Relaxed structures: Ag2TeCl6

The Ag and Te atoms of Ag2TeCl6 were arranged in different patterns on the sites that they share. All patterns used one cell of 18 atoms with 6 of these sites, and the atoms and the lattice relaxed.

Ag2TeCl6 (R-3), R-3 order with 67% unlike pairs, relaxed in r2SCAN+D3(BJ) (VASP):
{"group": "R-3", "cell": {"a": 6.756, "c": 17.044}, "sites": [["Ag", "6c", 0, 0, 0.3047], ["Cl", "18f", 0.0066, 0.3689, 0.7512], ["Te", "3a", 0, 0, 0]]}

Ag2TeCl6 (R-3), R-3 order with 67% unlike pairs, relaxed in rev-vdW-DF2 (Quantum ESPRESSO):
{"group": "R-3", "cell": {"a": 6.811, "c": 17.09}, "sites": [["Ag", "6c", 0, 0, 0.3047], ["Cl", "18f", 0.0054, 0.3659, 0.7517], ["Te", "3a", 0, 0, 0]]}

Ag2TeCl6 (R-3), R3 order with 67% unlike pairs, relaxed in r2SCAN+D3(BJ) (VASP):
{"group": "R-3", "cell": {"a": 6.754, "c": 17.048}, "sites": [["Ag", "6c", 0, 0, 0.196], ["Cl", "18f", 0.0063, 0.3692, 0.2512], ["Te", "3b", 0, 0, 0.5]]}

Ag2TeCl6 (R-3), R3 order with 67% unlike pairs, relaxed in rev-vdW-DF2 (Quantum ESPRESSO):
{"group": "R-3", "cell": {"a": 6.81, "c": 17.09}, "sites": [["Ag", "6c", 0, 0, 0.1956], ["Cl", "18f", 0.0052, 0.366, 0.2517], ["Te", "3b", 0, 0, 0.5]]}
